Relaxed structures from a DFT study of Ga on P's site in InP (F-43m)

They can include metastable forms and reference structures, such as a clean host or a free molecule. Learned potentials proposed many of the starting structures, and made any amorphous part.

A periodic cell (1 Ga, 108 In and 107 P atoms, charge -2), relaxed in HSE06:
216
Lattice="0 0 17.7201 0 17.7203 0 -17.7203 0 0" pbc="T T T"
In -5.875 -0.001 0.001
In -2.952 2.923 0.001
In -14.748 2.973 0.008
In -0.002 5.898 0.002
In -2.95 8.87 0.002
In -5.925 11.796 0.008
In -8.85 14.77 0.002
In -2.932 14.781 0.02
In -11.823 17.718 0.002
In -0.013 17.701 0.019
P -16.209 1.512 1.457
P -10.336 1.476 1.476
P -4.459 1.507 1.498
P -7.402 4.45 1.474
P -1.476 4.421 1.476
P -13.269 4.452 1.479
P -16.245 7.384 1.476
P -10.337 7.384 1.476
P -4.428 7.384 1.476
P -13.271 10.319 1.473
P -7.404 10.317 1.479
P -1.477 10.348 1.475
P -16.214 13.262 1.493
P -10.337 13.292 1.476
P -4.464 13.257 1.457
P -13.301 16.245 1.475
P -7.373 16.244 1.476
Ga -1.481 16.249 1.47
In -5.922 2.97 2.943
In -0.003 8.871 2.949
In -14.752 11.799 2.941
In -11.824 14.771 2.949
In -0.023 14.79 2.93
In -2.932 17.7 2.939
In -14.795 0.002 2.953
In 0.001 2.926 2.953
In -11.814 2.953 2.955
In -14.768 5.907 2.955
In -8.867 5.914 2.954
In -2.95 5.898 2.95
In -11.807 8.855 2.954
In -5.905 8.861 2.955
In -8.86 11.816 2.954
In -2.955 11.843 2.953
In -5.878 14.767 2.953
In -8.85 17.718 2.95
P -13.289 1.476 4.428
P -7.387 1.483 4.435
P -16.244 4.432 4.428
P -10.337 4.433 4.433
P -4.435 4.434 4.435
P -13.288 7.385 4.432
P -7.386 7.384 4.433
P -1.476 7.385 4.428
P -16.239 10.336 4.434
P -10.337 10.336 4.432
P -4.429 10.336 4.428
P -13.288 13.287 4.434
P -7.384 13.292 4.428
P -10.337 16.244 4.428
P -1.495 1.512 4.463
P -1.459 13.262 4.458
P -16.214 16.227 4.458
P -4.464 16.263 4.463
In -11.814 0.003 5.905
In 0.001 0.002 5.877
In -14.77 2.951 5.903
In -8.86 2.954 5.905
In -2.944 2.973 5.925
In -17.718 5.907 5.905
In -11.815 5.907 5.906
In -5.906 5.908 5.905
In -14.768 8.862 5.904
In -8.859 8.862 5.906
In -2.955 8.861 5.905
In -11.814 11.816 5.904
In -5.904 11.817 5.903
In -0.011 11.799 5.921
In -14.752 14.779 5.921
In -8.86 14.766 5.904
In -2.955 14.767 5.878
In -5.925 17.712 5.924
P -16.244 1.477 7.384
P -10.337 1.481 7.385
P -4.435 1.483 7.387
P -13.29 4.431 7.382
P -7.384 4.432 7.384
P -1.473 4.452 7.403
P -16.24 7.385 7.385
P -10.337 7.384 7.384
P -4.433 7.384 7.385
P -13.289 10.337 7.383
P -7.383 10.338 7.382
P -1.48 10.319 7.401
P -16.239 13.287 7.384
P -10.337 13.288 7.384
P -4.429 13.292 7.384
P -13.271 16.248 7.401
P -7.404 16.241 7.403
P -1.477 16.245 7.372
In -0.003 14.771 8.849
In -14.768 0.003 8.859
In -8.867 0.003 8.867
In -17.718 2.953 8.859
In -11.814 2.955 8.858
In -5.906 2.954 8.861
In -14.766 5.907 8.858
In -8.86 5.907 8.859
In -2.956 5.915 8.867
In -11.814 8.862 8.858
In -5.908 8.862 8.858
In 0.001 8.855 8.865
In -14.768 11.816 8.858
In -8.859 11.814 8.858
In -2.955 11.815 8.859
In -11.807 14.767 8.865
In -5.906 14.766 8.859
In -2.95 17.718 8.85
P -13.287 1.481 10.335
P -7.385 1.48 10.337
P -1.476 1.476 10.336
P -16.24 4.433 10.335
P -10.336 4.431 10.336
P -4.432 4.432 10.337
P -13.289 7.384 10.336
P -7.384 7.384 10.336
P -1.476 7.384 10.336
P -16.24 10.336 10.335
P -10.337 10.336 10.336
P -4.433 10.335 10.336
P -13.288 13.288 10.335
P -7.386 13.288 10.336
P -1.476 13.292 10.336
P -16.245 16.244 10.336
P -10.337 16.244 10.336
P -4.429 16.244 10.336
In -11.805 0.004 11.805
In -5.904 0.002 11.815
In -14.767 2.954 11.812
In -8.858 2.955 11.815
In -2.955 2.952 11.815
In -17.718 5.914 11.806
In -11.813 5.907 11.813
In -5.907 5.905 11.814
In -14.766 8.862 11.813
In -8.86 8.861 11.813
In -2.956 8.853 11.805
In -17.718 11.816 11.813
In -11.815 11.814 11.813
In -5.906 11.815 11.812
In -14.768 14.766 11.813
In -8.867 14.766 11.806
In -2.95 14.77 11.822
In -0.002 17.718 11.822
P -16.237 1.483 13.285
P -10.335 1.48 13.288
P -4.427 1.474 13.291
P -13.288 4.432 13.288
P -7.382 4.429 13.291
P -1.479 4.45 13.27
P -16.24 7.385 13.287
P -10.336 7.384 13.288
P -4.433 7.383 13.288
P -13.29 10.338 13.289
P -7.384 10.336 13.288
P -1.473 10.317 13.268
P -16.244 13.292 13.288
P -10.337 13.288 13.287
P -4.435 13.285 13.286
P -13.269 16.241 13.268
P -7.402 16.247 13.27
P -1.476 16.244 13.299
In -0.01 2.97 14.75
In -2.944 11.795 14.747
In -5.922 14.778 14.75
In -14.748 17.712 14.747
In -8.858 0.002 14.768
In -2.952 -0.001 14.797
In -5.902 2.949 14.771
In -11.812 2.954 14.766
In -14.767 5.908 14.766
In -8.858 5.905 14.765
In -2.955 5.905 14.768
In -17.718 8.861 14.767
In -11.814 8.862 14.765
In -5.906 8.859 14.766
In -14.77 11.817 14.769
In -8.86 11.815 14.766
In -11.814 14.766 14.767
In 0.001 14.767 14.794
P -13.286 1.483 16.237
P -7.382 1.474 16.246
P -1.454 1.507 16.213
P -16.237 4.435 16.237
P -10.335 4.432 16.24
P -4.427 4.429 16.246
P -13.287 7.385 16.239
P -7.385 7.383 16.24
P -1.476 7.384 16.244
P -16.244 10.336 16.243
P -10.337 10.335 16.239
P -4.435 10.333 16.237
P -13.289 13.292 16.243
P -7.387 13.285 16.237
P -1.495 13.257 16.208
P -10.336 16.244 16.244
P -4.459 16.222 16.213
P -16.209 16.263 16.208
In -8.858 2.952 17.718
In -11.805 5.915 17.716
In -5.904 5.905 17.718
In -14.768 8.861 17.717
In -8.867 8.853 17.716
In -11.814 11.815 17.717
In 0.001 11.843 17.718
In -14.795 14.767 17.718

A periodic cell (1 Ga, 108 In and 107 P atoms, charge -1, net moment 1 μB), relaxed in HSE06:
216
Lattice="0 0 17.7201 0 17.7203 0 -17.7203 0 0" pbc="T T T"
In -5.887 0.001 0.001
In -14.773 2.949 0.012
In -8.861 2.951 0
In -2.979 2.958 0.012
In -11.815 5.903 0.001
In -5.912 5.912 0
In -0.005 5.905 0.005
In -14.765 8.857 -0.001
In -8.863 8.861 0
In -2.952 8.867 0.002
In -17.713 11.824 0.002
In -11.813 11.813 0.001
In -5.899 11.819 0.007
In -14.781 14.747 0.02
In -8.851 14.769 0.002
In -11.818 17.713 0.007
P -4.41 13.304 1.439
P -16.252 1.474 1.49
P -10.337 1.474 1.478
P -4.474 1.523 1.492
P -13.29 4.43 1.481
P -1.481 4.429 1.48
P -7.406 4.451 1.473
P -16.244 7.383 1.478
P -10.338 7.381 1.474
P -4.431 7.386 1.476
P -13.268 10.314 1.474
P -7.386 10.334 1.474
P -1.475 10.342 1.476
P -16.205 13.241 1.5
P -10.335 13.291 1.476
P -13.297 16.239 1.481
P -7.374 16.245 1.475
Ga -1.508 16.196 1.532
In -2.909 0.083 2.941
In -2.944 11.846 2.946
In -5.862 14.781 2.941
In -11.814 2.949 2.957
In -5.935 2.981 2.955
In -0.011 2.953 2.973
In -14.765 5.911 2.957
In -8.869 5.916 2.956
In -2.957 5.907 2.957
In -11.8 8.854 2.956
In -5.904 8.867 2.954
In 0 8.867 2.953
In -14.74 11.783 2.956
In -8.85 11.821 2.953
In -17.688 14.762 2.959
In -11.816 14.763 2.957
In -14.783 17.699 2.972
In -8.852 17.718 2.952
P -13.292 1.475 4.429
P -7.387 1.481 4.436
P -16.238 4.437 4.433
P -10.338 4.431 4.432
P -4.439 4.439 4.438
P -13.283 7.383 4.433
P -7.385 7.389 4.43
P -1.476 7.385 4.431
P -16.236 10.328 4.439
P -10.328 10.339 4.429
P -4.423 10.346 4.421
P -13.283 13.282 4.438
P -7.365 13.303 4.417
P -10.335 16.244 4.429
P -4.418 16.281 4.425
P -1.481 1.537 4.495
P -1.45 13.265 4.457
P -16.206 16.221 4.48
In -17.715 -0.001 5.896
In -11.814 -0.001 5.906
In -14.768 2.951 5.909
In -8.863 2.953 5.909
In -2.958 2.989 5.944
In -11.813 5.904 5.91
In -5.911 5.914 5.908
In 0.001 5.911 5.909
In -14.763 8.856 5.911
In -8.857 8.864 5.907
In -2.955 8.867 5.903
In -11.805 11.812 5.908
In -5.9 11.821 5.899
In -0.002 11.796 5.925
In -14.74 14.764 5.937
In -8.85 14.767 5.899
In -2.945 14.774 5.877
In -5.904 17.714 5.906
P -16.241 1.477 7.39
P -10.34 1.479 7.385
P -4.437 1.483 7.391
P -13.29 4.428 7.386
P -7.387 4.433 7.384
P -1.472 4.456 7.41
P -16.238 7.381 7.389
P -10.336 7.384 7.384
P -4.433 7.39 7.383
P -13.284 10.335 7.385
P -7.38 10.342 7.378
P -1.477 10.32 7.4
P -16.236 13.281 7.393
P -10.328 13.29 7.38
P -4.424 13.298 7.375
P -13.268 16.246 7.406
P -7.39 16.246 7.389
P -1.475 16.244 7.379
In -14.765 0.001 8.862
In -8.865 0.001 8.86
In -2.953 -0.001 8.853
In -17.718 2.954 8.862
In -11.816 2.952 8.863
In -5.913 2.955 8.862
In -14.766 5.902 8.864
In -8.862 5.907 8.861
In -2.959 5.92 8.868
In -17.718 8.852 8.867
In -11.813 8.858 8.862
In -5.909 8.864 8.857
In -14.763 11.809 8.864
In -8.857 11.812 8.857
In -2.955 11.817 8.854
In -11.8 14.763 8.865
In -5.905 14.766 8.854
In 0 14.767 8.853
P -13.29 1.477 10.343
P -7.392 1.48 10.336
P -1.478 1.477 10.336
P -16.241 4.428 10.343
P -10.34 4.43 10.339
P -4.437 4.435 10.335
P -13.289 7.381 10.339
P -7.385 7.385 10.335
P -1.475 7.381 10.34
P -16.238 10.33 10.338
P -10.335 10.336 10.336
P -4.433 10.337 10.331
P -13.282 13.286 10.336
P -7.385 13.29 10.332
P -1.476 13.289 10.334
P -16.244 16.242 10.336
P -10.339 16.246 10.339
P -4.431 16.244 10.334
In -11.814 0 11.816
In -5.913 0 11.807
In -14.769 2.949 11.819
In -8.866 2.952 11.817
In -2.959 2.955 11.807
In -11.816 5.903 11.817
In -5.913 5.906 11.815
In 0.001 5.908 11.812
In -14.766 8.856 11.818
In -8.862 8.859 11.814
In -2.959 8.852 11.801
In -11.812 11.81 11.816
In -5.911 11.812 11.806
In 0.001 11.809 11.808
In -14.764 14.763 11.807
In -8.869 14.764 11.804
In -2.957 14.763 11.813
In -0.005 17.716 11.814
P -16.248 1.473 13.294
P -10.342 1.477 13.295
P -4.439 1.483 13.278
P -13.293 4.426 13.294
P -7.389 4.43 13.29
P -1.486 4.441 13.279
P -16.241 7.377 13.292
P -10.339 7.381 13.29
P -4.436 7.385 13.286
P -13.289 10.333 13.291
P -7.387 10.336 13.287
P -1.471 10.311 13.264
P -16.236 13.284 13.28
P -10.337 13.287 13.289
P -4.438 13.282 13.281
P -13.287 16.238 13.287
P -7.406 16.247 13.269
P -1.48 16.24 13.29
In -2.957 11.777 14.731
In -5.935 14.766 14.739
In -8.861 0 14.769
In -11.822 2.948 14.773
In -5.911 2.953 14.768
In -0.009 2.968 14.751
In -14.769 5.9 14.772
In -8.866 5.903 14.768
In -2.959 5.913 14.766
In -17.718 8.858 14.766
In -11.816 8.856 14.769
In -5.913 8.859 14.767
In -14.767 11.811 14.769
In -8.862 11.811 14.768
In -0.008 14.746 14.762
In -11.813 14.763 14.77
In -14.769 17.709 14.766
In -2.979 17.71 14.759
P -13.299 1.47 16.25
P -7.384 1.475 16.245
P -1.511 1.51 16.209
P -16.248 4.425 16.247
P -10.342 4.425 16.244
P -4.438 4.44 16.238
P -13.29 7.377 16.243
P -7.391 7.384 16.241
P -1.478 7.384 16.244
P -16.241 10.33 16.243
P -10.339 10.334 16.242
P -4.436 10.331 16.238
P -1.478 13.227 16.182
P -13.291 13.29 16.244
P -7.386 13.285 16.24
P -16.244 16.226 16.237
P -10.337 16.242 16.246
P -4.474 16.232 16.196
In -2.901 14.789 17.628
In -0.003 0.052 17.653

A periodic cell (1 Ga, 108 In and 107 P atoms, charge +3, net moment 1 μB), relaxed in HSE06:
216
Lattice="0 0 17.7201 0 17.7203 0 -17.7203 0 0" pbc="T T T"
In -8.887 2.968 -0.001
In -2.954 3.067 0.001
In -2.944 14.548 0.008
In -14.714 14.768 0.007
Ga -2.679 17.387 0.274
P -4.471 1.519 1.446
P -16.217 13.253 1.43
P -16.219 1.507 1.513
P -10.343 1.482 1.476
P -13.283 4.441 1.484
P -7.412 4.458 1.459
P -1.472 4.477 1.481
P -16.237 7.387 1.476
P -10.347 7.387 1.474
P -4.44 7.389 1.476
P -13.279 10.326 1.465
P -7.4 10.323 1.483
P -1.477 10.313 1.476
P -4.467 13.234 1.513
P -10.34 13.283 1.478
P -13.264 16.242 1.475
P -7.416 16.236 1.488
In -0.009 3.011 2.944
In -5.95 14.749 2.942
In -14.72 17.705 2.947
In -8.887 0.008 2.964
In -11.814 2.957 2.958
In -5.99 3.032 2.994
In -14.764 5.915 2.956
In -8.882 5.923 2.962
In -2.969 5.937 2.966
In -17.714 8.847 2.96
In -11.812 8.857 2.96
In -5.922 8.853 2.959
In -2.967 11.748 2.954
In -14.73 11.774 2.964
In -8.87 11.804 2.956
In -11.8 14.755 2.963
In -17.472 14.477 3.201
In -3.228 0.26 3.254
P -13.293 1.476 4.432
P -7.397 1.475 4.435
P -16.241 4.434 4.432
P -10.344 4.431 4.432
P -4.433 4.44 4.434
P -13.291 7.384 4.431
P -7.393 7.383 4.435
P -1.477 7.387 4.437
P -16.244 10.333 4.43
P -10.341 10.336 4.433
P -4.443 10.319 4.444
P -13.29 13.288 4.43
P -7.394 13.283 4.435
P -10.342 16.242 4.436
P -16.236 16.267 4.438
P -1.441 1.507 4.454
P -1.523 13.253 4.456
P -4.471 16.198 4.461
In -11.812 0.001 5.911
In -5.952 0.011 5.948
In -14.765 2.956 5.908
In -8.875 2.963 5.918
In -2.971 2.992 5.945
In -17.717 5.915 5.909
In -11.817 5.91 5.911
In -5.922 5.918 5.92
In -2.959 8.85 5.917
In -14.761 8.856 5.912
In -8.866 8.862 5.914
In -17.709 11.774 5.943
In -11.811 11.807 5.915
In -5.916 11.807 5.91
In -14.736 14.753 5.937
In -8.871 14.761 5.91
In -2.946 14.769 5.959
In -0.007 17.706 5.953
P -16.242 1.476 7.381
P -10.343 1.476 7.385
P -4.435 1.477 7.383
P -13.294 4.429 7.38
P -7.39 4.432 7.384
P -1.469 4.441 7.39
P -16.242 7.384 7.382
P -10.341 7.384 7.383
P -4.437 7.385 7.389
P -13.29 10.335 7.383
P -7.388 10.339 7.386
P -1.488 10.326 7.394
P -16.244 13.288 7.383
P -10.339 13.288 7.386
P -4.438 13.285 7.385
P -13.282 16.248 7.392
P -7.4 16.232 7.396
P -1.479 16.242 7.41
In -14.763 0.001 8.861
In -8.872 0.004 8.865
In -2.965 0.009 8.872
In -17.716 2.957 8.86
In -11.815 2.959 8.858
In -5.92 2.96 8.861
In -14.763 5.91 8.857
In -8.866 5.912 8.861
In -2.961 5.914 8.861
In -17.714 8.856 8.862
In -11.813 8.86 8.861
In -5.914 8.865 8.864
In -14.759 11.807 8.862
In -8.863 11.813 8.864
In -2.959 11.81 8.865
In -17.71 14.755 8.873
In -11.805 14.762 8.868
In -5.912 14.762 8.865
P -13.289 1.476 10.331
P -7.39 1.478 10.334
P -1.477 1.482 10.331
P -16.242 4.43 10.33
P -10.34 4.432 10.333
P -4.439 4.435 10.328
P -13.29 7.384 10.333
P -7.389 7.388 10.335
P -1.479 7.386 10.327
P -16.24 10.335 10.332
P -10.338 10.338 10.336
P -4.434 10.342 10.34
P -13.287 13.288 10.334
P -7.384 13.292 10.341
P -1.475 13.283 10.333
P -16.237 16.242 10.332
P -10.329 16.24 10.345
P -4.435 16.244 10.334
In -17.71 0.008 11.786
In -11.808 0.004 11.801
In -5.916 0.001 11.797
In -14.756 2.963 11.798
In -8.867 2.959 11.807
In -2.955 2.968 11.787
In -17.711 5.922 11.792
In -11.812 5.912 11.807
In -5.915 5.912 11.805
In -14.76 8.862 11.807
In -8.864 8.863 11.81
In -2.958 8.856 11.801
In -17.717 11.804 11.804
In -11.809 11.813 11.81
In -5.914 11.814 11.813
In -14.763 14.761 11.802
In -8.851 14.766 11.823
In -2.957 14.759 11.787
P -16.239 1.475 13.277
P -10.34 1.478 13.283
P -4.449 1.502 13.265
P -13.289 4.431 13.283
P -7.392 4.436 13.282
P -1.494 4.457 13.263
P -16.239 7.383 13.28
P -10.339 7.388 13.285
P -4.438 7.388 13.279
P -13.287 10.339 13.285
P -7.385 10.341 13.289
P -1.47 10.323 13.273
P -16.238 13.283 13.279
P -10.332 13.292 13.29
P -4.413 13.294 13.293
P -13.277 16.232 13.273
P -1.465 16.236 13.257
P -7.364 16.254 13.31
In -14.724 0.011 14.721
In -2.96 0.005 14.65
In -17.68 3.03 14.684
In -2.965 11.768 14.74
In -0.011 14.748 14.723
In -8.877 0.001 14.757
In -11.812 2.96 14.754
In -5.921 2.97 14.753
In -14.754 5.918 14.752
In -8.868 5.912 14.758
In -2.958 5.931 14.753
In -17.715 8.853 14.751
In -11.809 8.865 14.759
In -5.918 8.855 14.755
In -14.763 11.807 14.757
In -8.86 11.814 14.759
In -5.921 14.725 14.753
In -11.808 14.762 14.761
P -13.29 1.477 16.238
P -7.408 1.503 16.225
P -1.509 1.517 16.205
P -16.24 4.44 16.241
P -10.346 4.435 16.234
P -4.449 4.454 16.224
P -13.284 7.385 16.236
P -7.395 7.388 16.235
P -1.477 7.389 16.234
P -16.229 10.318 16.23
P -10.334 10.342 16.239
P -4.434 10.324 16.239
P -1.439 13.233 16.205
P -13.288 13.285 16.235
P -16.211 16.198 16.202
P -10.34 16.244 16.238
P -7.38 13.294 16.26
P -4.36 16.295 16.314
In -17.417 0.26 17.445
In -11.801 0.009 17.709
In -6.024 0.006 17.714
In -14.728 2.992 17.702
In -17.707 5.937 17.704
In -11.812 5.914 17.712
In -5.921 5.931 17.716
In -14.757 8.85 17.714
In -2.961 8.848 17.713
In -8.873 8.856 17.715
In 0.001 11.747 17.706
In -11.809 11.809 17.715
In -5.933 11.769 17.709
In -8.886 14.76 17.716

The perfect supercell (32 In and 32 P atoms), relaxed in HSE06:
64
Lattice="0 0 11.8134 0 11.8135 0 -11.8135 0 0" pbc="T T T"
In -5.908 0.001 -0.001
In -0.001 0.001 -0.001
In -8.861 2.954 -0.001
In -2.954 2.954 -0.001
In -5.908 5.908 -0.001
In -0.001 5.908 -0.001
In -8.861 8.861 -0.001
In -2.954 8.861 -0.001
P -10.336 1.476 1.478
P -4.429 1.476 1.478
P -7.382 4.429 1.478
P -1.476 4.429 1.478
P -10.336 7.382 1.478
P -4.429 7.382 1.478
P -7.382 10.336 1.478
P -1.476 10.336 1.478
In -8.861 0.001 2.952
In -2.954 0.001 2.952
In -5.908 2.954 2.952
In -0.001 2.954 2.952
In -8.861 5.908 2.952
In -2.954 5.908 2.952
In -5.908 8.861 2.952
In -0.001 8.861 2.952
P -7.382 1.476 4.431
P -1.476 1.476 4.431
P -10.336 4.429 4.431
P -4.429 4.429 4.431
P -7.382 7.382 4.431
P -1.476 7.382 4.431
P -10.336 10.336 4.431
P -4.429 10.336 4.431
In -5.908 0.001 5.906
In -0.001 0.001 5.906
In -8.861 2.954 5.906
In -2.954 2.954 5.906
In -5.908 5.908 5.906
In -0.001 5.908 5.906
In -8.861 8.861 5.906
In -2.954 8.861 5.906
P -10.336 1.476 7.384
P -4.429 1.476 7.384
P -7.382 4.429 7.384
P -1.476 4.429 7.384
P -10.336 7.382 7.384
P -4.429 7.382 7.384
P -7.382 10.336 7.384
P -1.476 10.336 7.384
In -8.861 0.001 8.859
In -2.954 0.001 8.859
In -5.908 2.954 8.859
In -0.001 2.954 8.859
In -8.861 5.908 8.859
In -2.954 5.908 8.859
In -5.908 8.861 8.859
In -0.001 8.861 8.859
P -7.382 1.476 10.338
P -1.476 1.476 10.338
P -10.336 4.429 10.338
P -4.429 4.429 10.338
P -7.382 7.382 10.338
P -1.476 7.382 10.338
P -10.336 10.336 10.338
P -4.429 10.336 10.338
